Relaxed surfaces of Co3Se4 (C2/m)

Miller indices refer to the conventional cell with roughly a = 11.9 Å, b = 3.6 Å, c = 6.2 Å, beta = 119.0°. A slab's termination, or an adsorbate's site, needn't be the most stable one. Unless it was free, the lattice is the bulk crystal's, which may come from another functional.

A (100) slab (12 Co and 16 Se atoms), relaxed in r2SCAN:
28
Lattice="6.1807 0 0 -0.0019 7.1408 0 0 0 24.7275" pbc="T T F"
Co 6.127 7.128 7.333
Se 5.147 1.775 8.436
Se 2.039 3.558 8.426
Se 5.146 5.345 8.44
Se 2.015 7.132 8.409
Co 3.013 5.336 9.645
Co 3.007 1.785 9.653
Co 0.076 3.558 9.691
Co 0.004 7.134 9.817
Se 1.023 1.81 10.927
Se 4.093 3.56 10.855
Se 1.023 5.315 10.926
Se 4.075 7.132 10.939
Co 3.05 5.289 12.346
Co 3.046 1.846 12.383
Se 2.023 0.003 13.789
Se 5.074 1.82 13.803
Se 5.074 5.325 13.802
Se 2.004 3.575 13.875
Co 6.093 0.001 14.912
Co 6.021 3.577 15.039
Co 3.085 1.799 15.084
Co 3.09 5.35 15.076
Se 4.083 0.003 16.32
Se 0.951 1.79 16.289
Se 4.059 3.577 16.303
Se 0.951 5.36 16.293
Co 6.151 0.007 17.396

A (100) slab with O added as an adsorbate (12 Co, 1 O and 16 Se atoms, net moment 1.4 μB), relaxed in r2SCAN with the first 15 atoms held:
29
Lattice="6.1807 0 0 -0.0019 7.1408 0 0 0 24.7275" pbc="T T F"
Co 6.127 7.128 6.083
Se 5.147 1.775 7.186
Se 2.039 3.558 7.176
Se 5.146 5.345 7.19
Se 2.015 7.132 7.159
Co 3.007 1.785 8.403
Co 0.076 3.558 8.441
Co 3.013 5.336 8.395
Co 0.004 7.134 8.567
Se 4.093 3.56 9.605
Se 1.023 1.81 9.677
Se 1.023 5.315 9.676
Se 4.075 7.132 9.689
Co 3.046 1.846 11.133
Co 3.05 5.289 11.096
Se 5.103 1.817 12.503
Se 5.091 5.319 12.513
Se 2.048 7.137 12.511
Se 2.005 3.572 12.615
Co 6.115 7.135 13.616
Co 3.119 1.788 13.799
Co 6.023 3.568 13.765
Co 3.111 5.349 13.8
Se 0.96 1.747 14.968
Se 4.068 3.568 15.033
Se 0.955 5.385 14.981
Se 4.141 7.138 15.007
Co 0.007 7.134 16.118
O 0.07 7.116 17.693
